Relaxed structures: P63/mmc BN(0001) on I-42d CuGaS2(101)

12 cells of BN(0001) on 2 of CuGaS2(101), with [5-4-10] along [11-1]; the film is strained by −0.9% and −3.5% in the plane and −1.4% along its normal. The learned potential PET-MAD placed the film on the substrate, for up to three pairs of terminations. DFT then relaxed up to 6 Å on each side of the interface, with the rest of the substrate held and the rest of the film rigid, and the same atoms of each slab alone.

The interface (72 B, 20 Cu, 20 Ga, 72 N and 40 S atoms), relaxed in r2SCAN+rVV10:
224
Lattice="-2.6528 5.8653 0 -7.9583 -5.8653 0 0 0 56" pbc="T T F"
S -9.284 -0.834 7.011
S -3.979 -0.834 7.011
S -6.692 -3.13 7.998
S -4.04 2.735 7.998
Ga -8.339 0.771 8.137
Ga -3.034 0.771 8.137
Ga -5.313 -1.472 8.691
Ga -2.661 4.394 8.691
S -6.557 0.371 9.419
S -1.252 0.371 9.419
Cu -7.859 -3.69 9.88
Cu -5.207 2.175 9.88
S -9.297 -1.992 10.521
S -3.992 -1.992 10.521
Cu -7.992 -0.219 11.102
Cu -2.686 -0.22 11.102
S -6.631 -4.296 11.714
S -3.979 1.569 11.714
Ga -5.306 -2.533 12.303
Ga -2.653 3.332 12.303
S -6.634 -0.767 12.895
S -1.329 -0.767 12.895
Ga -7.958 -4.866 13.486
Ga -5.306 0.999 13.486
S -6.632 2.767 14.08
S -1.326 2.767 14.08
Cu -7.958 -1.333 14.669
Cu -2.653 -1.333 14.669
S -9.282 0.433 15.26
S -3.977 0.433 15.26
Cu -5.306 -3.666 15.852
Cu -2.653 2.199 15.852
S -6.632 -1.901 16.441
S -3.979 3.964 16.441
Ga -5.306 -0.134 17.035
Ga -2.653 5.732 17.035
S -6.634 1.633 17.627
S -1.329 1.633 17.627
Ga -7.958 -2.466 18.218
Ga -5.306 3.399 18.218
S -9.285 -0.699 18.812
S -3.979 -0.699 18.812
Cu -7.958 1.066 19.401
Cu -2.653 1.066 19.401
S -6.629 -3.033 19.992
S -3.977 2.832 19.992
Cu -5.306 -1.267 20.584
Cu -2.653 4.599 20.584
S -6.632 0.499 21.173
S -1.326 0.499 21.173
Ga -7.958 -3.599 21.767
Ga -5.306 2.266 21.767
S -9.287 -1.833 22.358
S -3.982 -1.833 22.358
Ga -7.958 -0.067 22.95
Ga -2.653 -0.067 22.95
S -6.632 -4.165 23.543
S -3.979 1.701 23.543
Cu -5.306 -2.4 24.133
Cu -2.653 3.466 24.133
S -6.626 -0.632 24.72
S -1.319 -0.632 24.717
Cu -7.955 -4.735 25.317
Cu -5.304 1.131 25.317
S -6.628 2.9 25.887
S -1.32 2.9 25.885
Ga -7.953 -1.214 26.492
Ga -2.646 -1.214 26.487
S -9.253 0.585 27.067
S -3.942 0.585 27.059
Ga -5.219 -3.548 27.734
Ga -2.564 2.319 27.731
S -6.548 -1.711 28.261
S -3.889 4.162 28.255
Cu -5.57 0.356 28.52
Cu -0.271 0.371 28.534
Cu -8.011 -2.868 29.3
Cu -5.358 2.998 29.272
S -6.946 1.657 29.659
S -1.657 1.669 29.668
N -7.201 -5.156 32.628
N -7.424 -2.714 32.592
B -6.021 -2.542 32.629
N -9.633 -1.736 32.623
B -8.233 -1.561 32.607
N -5.432 -1.247 32.581
B -4.031 -1.074 32.628
N -1.232 -0.756 32.637
N -7.643 -0.268 32.624
B -6.242 -0.097 32.626
N -3.663 2.663 32.645
B -4.473 3.814 32.64
B -2.484 5.28 32.625
B -8.014 -4.009 32.678
N -5.214 -3.688 32.732
N -3.221 -2.225 32.654
N -3.443 0.22 32.657
B -2.042 0.393 32.7
B -8.453 0.883 32.663
N -5.654 1.197 32.681
B -4.253 1.369 32.663
B -6.466 2.346 32.697
B -2.262 2.834 32.686
N -1.453 1.687 32.786
B -7.242 -5.135 35.931
N -8.051 -3.985 35.936
B -5.251 -3.669 35.923
B -7.463 -2.691 35.927
N -6.062 -2.519 35.921
B -3.263 -2.204 35.93
B -9.673 -1.715 35.932
N -8.272 -1.542 35.922
B -5.473 -1.225 35.922
N -4.072 -1.054 35.925
B -1.272 -0.738 35.937
B -7.685 -0.247 35.921
N -6.284 -0.076 35.918
B -3.482 0.24 35.934
N -2.082 0.412 35.941
N -8.494 0.903 35.924
B -5.693 1.218 35.926
N -4.292 1.39 35.932
B -1.494 1.707 35.938
N -6.503 2.367 35.928
B -3.704 2.684 35.937
N -2.303 2.857 35.94
N -4.514 3.833 35.933
N -2.524 5.301 35.93
N -7.248 -5.196 39.178
B -8.058 -4.046 39.178
N -5.258 -3.73 39.178
N -7.469 -2.752 39.178
B -6.068 -2.58 39.178
N -3.269 -2.264 39.178
N -9.68 -1.775 39.178
B -8.279 -1.602 39.178
N -5.479 -1.286 39.178
B -4.079 -1.114 39.178
N -1.279 -0.797 39.178
N -7.69 -0.309 39.178
B -6.289 -0.136 39.178
N -3.49 0.18 39.178
B -2.089 0.353 39.178
B -8.5 0.842 39.178
N -5.7 1.158 39.178
B -4.3 1.33 39.178
N -1.5 1.647 39.178
B -6.51 2.308 39.178
N -3.711 2.624 39.178
B -2.31 2.797 39.178
B -4.521 3.774 39.178
B -2.531 5.241 39.178
B -7.247 -5.194 42.369
N -8.057 -4.044 42.371
B -5.258 -3.727 42.369
B -7.468 -2.75 42.369
N -6.068 -2.578 42.371
B -3.268 -2.261 42.369
B -9.679 -1.772 42.369
N -8.278 -1.6 42.371
B -5.479 -1.283 42.369
N -4.078 -1.111 42.371
B -1.279 -0.795 42.369
B -7.689 -0.306 42.369
N -6.289 -0.134 42.371
B -3.489 0.183 42.369
N -2.088 0.355 42.371
N -8.499 0.844 42.371
B -5.7 1.16 42.369
N -4.299 1.333 42.371
B -1.5 1.649 42.369
N -6.51 2.31 42.371
B -3.71 2.627 42.369
N -2.309 2.799 42.371
N -4.52 3.777 42.371
N -2.53 5.243 42.371
N -7.247 -5.221 45.652
B -8.056 -4.072 45.653
N -5.257 -3.755 45.652
N -7.468 -2.777 45.652
B -6.067 -2.606 45.653
N -3.268 -2.289 45.652
N -9.679 -1.8 45.652
B -8.277 -1.628 45.653
N -5.478 -1.311 45.652
B -4.077 -1.139 45.653
N -1.278 -0.822 45.652
N -7.689 -0.333 45.652
B -6.288 -0.162 45.653
N -3.489 0.155 45.652
B -2.088 0.327 45.653
B -8.498 0.816 45.653
N -5.699 1.133 45.652
B -4.298 1.305 45.653
N -1.499 1.622 45.652
B -6.509 2.282 45.653
N -3.71 2.599 45.652
B -2.309 2.771 45.653
B -4.519 3.749 45.653
B -2.53 5.215 45.653
B -7.239 -5.191 48.954
N -8.05 -4.041 48.951
B -5.25 -3.724 48.954
B -7.461 -2.747 48.954
N -6.06 -2.575 48.951
B -3.26 -2.258 48.954
B -9.671 -1.769 48.954
N -8.271 -1.597 48.951
B -5.471 -1.281 48.954
N -4.07 -1.108 48.951
B -1.271 -0.792 48.954
B -7.682 -0.303 48.954
N -6.281 -0.131 48.951
B -3.482 0.186 48.954
N -2.081 0.358 48.951
N -8.492 0.847 48.951
B -5.692 1.163 48.954
N -4.291 1.335 48.951
B -1.492 1.652 48.954
N -6.502 2.313 48.951
B -3.703 2.63 48.954
N -2.302 2.802 48.951
N -4.513 3.779 48.951
N -2.523 5.246 48.951

The strained slab of P63/mmc BN(0001) alone (72 B and 72 N atoms), relaxed in r2SCAN+rVV10:
144
Lattice="-2.6528 5.8653 0 -7.9583 -5.8653 0 0 0 30.24" pbc="T T F"
N -7.26 -5.187 6.948
N -5.27 -3.721 6.936
N -7.482 -2.743 6.938
B -6.081 -2.571 6.94
B -8.292 -1.594 6.946
N -5.492 -1.277 6.944
N -7.703 -0.299 6.933
B -6.302 -0.127 6.946
B -8.512 0.85 6.94
B -8.07 -4.038 6.956
N -3.281 -2.254 6.97
N -9.692 -1.766 6.96
B -4.091 -1.105 6.968
N -1.291 -0.788 6.982
N -3.502 0.19 6.98
B -2.101 0.361 6.984
N -5.713 1.167 6.957
B -4.312 1.339 6.978
N -1.513 1.656 6.973
B -6.522 2.317 6.956
N -3.724 2.633 6.984
B -2.323 2.805 6.978
B -4.533 3.783 6.984
B -2.543 5.249 6.967
B -7.27 -5.146 10.248
N -8.08 -3.997 10.249
B -5.281 -3.68 10.244
B -7.491 -2.702 10.244
N -6.091 -2.53 10.241
N -8.301 -1.553 10.244
B -5.502 -1.236 10.248
B -7.713 -0.258 10.243
N -6.312 -0.086 10.245
N -8.522 0.891 10.241
B -3.291 -2.213 10.259
B -9.702 -1.725 10.254
N -4.101 -1.064 10.257
B -1.302 -0.747 10.263
B -3.512 0.231 10.263
N -2.112 0.402 10.265
B -5.723 1.208 10.253
N -4.322 1.38 10.263
B -1.523 1.697 10.259
N -6.533 2.357 10.251
B -3.733 2.674 10.264
N -2.333 2.846 10.261
N -4.543 3.824 10.265
N -2.554 5.29 10.256
N -7.272 -5.147 13.537
B -8.082 -3.997 13.537
N -5.283 -3.68 13.537
N -7.493 -2.703 13.537
B -6.092 -2.53 13.537
N -3.293 -2.214 13.537
N -9.704 -1.725 13.537
B -8.303 -1.553 13.537
N -5.503 -1.237 13.537
B -4.103 -1.064 13.537
N -1.303 -0.748 13.537
N -7.714 -0.259 13.537
B -6.313 -0.087 13.537
N -3.514 0.23 13.537
B -2.113 0.402 13.537
B -8.524 0.891 13.537
N -5.725 1.207 13.537
B -4.324 1.38 13.537
N -1.524 1.696 13.537
B -6.535 2.357 13.537
N -3.735 2.674 13.537
B -2.334 2.846 13.537
B -4.545 3.824 13.537
B -2.555 5.29 13.537
B -7.272 -5.144 16.728
N -8.081 -3.994 16.73
B -5.282 -3.678 16.728
B -7.493 -2.7 16.728
N -6.092 -2.528 16.73
B -3.292 -2.212 16.728
B -9.703 -1.723 16.728
N -8.302 -1.55 16.73
B -5.503 -1.234 16.728
N -4.102 -1.062 16.73
B -1.303 -0.745 16.728
B -7.714 -0.256 16.728
N -6.313 -0.084 16.73
B -3.513 0.232 16.728
N -2.113 0.405 16.73
N -8.524 0.893 16.73
B -5.724 1.21 16.728
N -4.323 1.382 16.73
B -1.524 1.699 16.728
N -6.534 2.36 16.73
B -3.735 2.676 16.728
N -2.334 2.849 16.73
N -4.544 3.826 16.73
N -2.555 5.292 16.73
N -7.271 -5.172 20.011
B -8.081 -4.022 20.012
N -5.281 -3.705 20.011
N -7.492 -2.728 20.011
B -6.091 -2.556 20.012
N -3.292 -2.239 20.011
N -9.703 -1.75 20.011
B -8.302 -1.579 20.012
N -5.503 -1.262 20.011
B -4.101 -1.09 20.012
N -1.302 -0.773 20.011
N -7.713 -0.284 20.011
B -6.312 -0.112 20.012
N -3.513 0.205 20.011
B -2.112 0.377 20.012
B -8.523 0.865 20.012
N -5.724 1.182 20.011
B -4.322 1.354 20.012
N -1.523 1.671 20.011
B -6.533 2.332 20.012
N -3.734 2.649 20.011
B -2.333 2.82 20.012
B -4.543 3.798 20.012
B -2.554 5.264 20.012
B -7.264 -5.141 23.313
N -8.074 -3.992 23.31
B -5.274 -3.675 23.313
B -7.485 -2.697 23.313
N -6.084 -2.525 23.31
B -3.285 -2.209 23.313
B -9.695 -1.72 23.313
N -8.295 -1.548 23.31
B -5.495 -1.231 23.313
N -4.095 -1.059 23.31
B -1.295 -0.742 23.313
B -7.706 -0.253 23.313
N -6.305 -0.081 23.31
B -3.506 0.235 23.313
N -2.105 0.407 23.31
N -8.516 0.896 23.31
B -5.716 1.213 23.313
N -4.316 1.385 23.31
B -1.516 1.702 23.313
N -6.526 2.363 23.31
B -3.727 2.679 23.313
N -2.326 2.851 23.31
N -4.537 3.829 23.31
N -2.547 5.295 23.31

The interface (72 B, 20 Cu, 20 Ga, 72 N and 40 S atoms), relaxed in r2SCAN+rVV10:
224
Lattice="-2.6528 5.8653 0 -7.9583 -5.8653 0 0 0 56" pbc="T T F"
S -6.952 1.563 6.967
S -1.647 1.563 6.967
Cu -8.031 -5.598 7.521
Cu -5.378 0.267 7.521
Cu -8.263 -3.011 8.173
Cu -5.611 2.854 8.173
S -9.19 -0.915 8.473
S -3.884 -0.915 8.473
Ga -7.873 0.956 8.924
Ga -2.568 0.956 8.924
S -6.598 -3.18 9.63
S -3.945 2.685 9.63
Ga -5.313 -1.379 10.219
Ga -2.66 4.486 10.219
S -6.64 0.38 10.804
S -1.335 0.38 10.804
Cu -7.958 -3.727 11.381
Cu -5.305 2.138 11.381
S -9.282 -1.967 11.98
S -3.977 -1.967 11.98
Cu -7.958 -0.2 12.572
Cu -2.653 -0.2 12.572
S -6.632 -4.301 13.161
S -3.979 1.565 13.161
Ga -5.306 -2.533 13.755
Ga -2.653 3.332 13.755
S -6.634 -0.767 14.346
S -1.329 -0.767 14.346
Ga -7.958 -4.866 14.938
Ga -5.306 0.999 14.938
S -6.632 2.767 15.531
S -1.326 2.767 15.531
Cu -7.958 -1.333 16.121
Cu -2.653 -1.333 16.121
S -9.282 0.433 16.712
S -3.977 0.433 16.712
Cu -5.306 -3.666 17.304
Cu -2.653 2.199 17.304
S -6.632 -1.901 17.893
S -3.979 3.964 17.893
Ga -5.306 -0.134 18.486
Ga -2.653 5.732 18.486
S -6.634 1.633 19.078
S -1.329 1.633 19.078
Ga -7.958 -2.466 19.669
Ga -5.306 3.399 19.669
S -9.285 -0.699 20.263
S -3.979 -0.699 20.263
Cu -7.958 1.066 20.852
Cu -2.653 1.066 20.852
S -6.629 -3.033 21.444
S -3.977 2.832 21.444
Cu -5.306 -1.267 22.035
Cu -2.653 4.599 22.035
S -6.632 0.499 22.625
S -1.326 0.499 22.625
Ga -7.958 -3.599 23.218
Ga -5.306 2.266 23.218
S -9.287 -1.833 23.81
S -3.982 -1.833 23.81
Ga -7.946 -0.073 24.401
Ga -2.641 -0.073 24.401
S -6.625 -4.177 24.994
S -3.973 1.687 24.994
Cu -5.303 -2.401 25.604
Cu -2.652 3.465 25.601
S -6.634 -0.627 26.176
S -1.328 -0.626 26.176
Cu -7.863 -4.801 26.832
Cu -5.205 1.057 26.835
S -9.196 -2.991 27.288
S -6.534 2.873 27.284
Ga -7.955 -1.141 28
Ga -2.645 -1.141 28.002
Ga -5.655 -3.396 28.565
Ga -3.001 2.469 28.586
S -9.33 0.513 28.709
S -4.023 0.51 28.715
S -6.596 -1.764 29.651
S -3.954 4.1 29.666
N -7.698 0.948 32.649
B -8.657 -4.11 32.658
N -7.256 -3.938 32.663
B -6.668 -2.643 32.71
N -5.266 -2.473 32.692
B -8.876 -1.666 32.712
B -4.677 -1.177 32.691
N -3.276 -1.006 32.684
N -9.687 -0.517 32.689
B -6.889 -0.202 32.711
N -5.488 -0.028 32.697
B -2.688 0.288 32.669
N -1.286 0.46 32.662
B -9.1 0.777 32.661
B -4.899 1.266 32.693
N -3.497 1.44 32.672
B -7.108 2.244 32.68
N -5.707 2.416 32.71
B -2.911 2.736 32.725
N -1.51 2.906 32.661
B -5.118 3.711 32.747
B -3.13 5.175 32.728
N -7.477 -1.495 32.768
N -3.718 3.883 32.824
N -8.691 -4.158 35.972
B -7.291 -3.986 35.969
N -6.7 -2.693 35.968
B -5.3 -2.52 35.97
N -8.911 -1.715 35.973
B -7.51 -1.543 35.968
N -4.712 -1.225 35.973
B -3.311 -1.053 35.982
B -9.721 -0.566 35.977
N -6.923 -0.248 35.969
B -5.522 -0.076 35.974
N -2.721 0.241 35.98
B -1.321 0.413 35.981
N -9.134 0.73 35.967
B -7.733 0.902 35.968
N -4.932 1.218 35.978
B -3.531 1.39 35.983
N -7.143 2.196 35.969
B -5.742 2.367 35.979
N -2.944 2.685 35.986
B -1.543 2.857 35.979
N -5.154 3.662 35.987
B -3.753 3.835 35.987
N -3.163 5.129 35.987
B -8.693 -4.111 39.233
N -7.292 -3.939 39.233
B -6.704 -2.645 39.233
N -5.303 -2.472 39.233
B -8.914 -1.667 39.233
N -7.513 -1.495 39.233
B -4.714 -1.178 39.233
N -3.313 -1.006 39.233
N -9.724 -0.517 39.233
B -6.925 -0.201 39.233
N -5.524 -0.028 39.233
B -2.724 0.288 39.233
N -1.324 0.461 39.233
B -9.135 0.777 39.233
N -7.734 0.949 39.233
B -4.935 1.266 39.233
N -3.534 1.438 39.233
B -7.146 2.243 39.233
N -5.745 2.416 39.233
B -2.945 2.732 39.233
N -1.545 2.904 39.233
B -5.156 3.71 39.233
N -3.755 3.882 39.233
B -3.167 5.176 39.233
N -8.694 -4.113 42.426
B -7.293 -3.941 42.424
N -6.704 -2.647 42.426
B -5.303 -2.475 42.424
N -8.915 -1.669 42.426
B -7.514 -1.497 42.424
N -4.715 -1.181 42.426
B -3.314 -1.009 42.424
B -9.725 -0.52 42.424
N -6.925 -0.203 42.426
B -5.524 -0.031 42.424
N -2.725 0.286 42.426
B -1.324 0.458 42.424
N -9.136 0.774 42.426
B -7.735 0.947 42.424
N -4.936 1.263 42.426
B -3.535 1.435 42.424
N -7.146 2.241 42.426
B -5.745 2.413 42.424
N -2.946 2.729 42.426
B -1.545 2.902 42.424
N -5.157 3.707 42.426
B -3.756 3.879 42.424
N -3.167 5.173 42.426
B -8.694 -4.085 45.708
N -7.293 -3.914 45.708
B -6.705 -2.619 45.708
N -5.304 -2.447 45.708
B -8.916 -1.641 45.708
N -7.514 -1.47 45.708
B -4.715 -1.153 45.708
N -3.314 -0.981 45.708
N -9.725 -0.492 45.708
B -6.926 -0.175 45.708
N -5.525 -0.003 45.708
B -2.726 0.314 45.708
N -1.325 0.486 45.708
B -9.137 0.802 45.708
N -7.736 0.974 45.708
B -4.936 1.291 45.708
N -3.535 1.463 45.708
B -7.147 2.269 45.708
N -5.746 2.441 45.708
B -2.947 2.758 45.708
N -1.546 2.929 45.708
B -5.157 3.735 45.708
N -3.756 3.907 45.708
B -3.168 5.202 45.708
N -8.701 -4.116 49.006
B -7.301 -3.944 49.009
N -6.712 -2.65 49.006
B -5.311 -2.478 49.009
N -8.922 -1.672 49.006
B -7.522 -1.5 49.009
N -4.722 -1.183 49.006
B -3.322 -1.011 49.009
B -9.732 -0.523 49.009
N -6.933 -0.206 49.006
B -5.532 -0.034 49.009
N -2.733 0.283 49.006
B -1.332 0.455 49.009
N -9.144 0.772 49.006
B -7.743 0.944 49.009
N -4.943 1.26 49.006
B -3.543 1.432 49.009
N -7.154 2.238 49.006
B -5.753 2.41 49.009
N -2.954 2.727 49.006
B -1.553 2.899 49.009
N -5.164 3.704 49.006
B -3.764 3.876 49.009
N -3.175 5.171 49.006
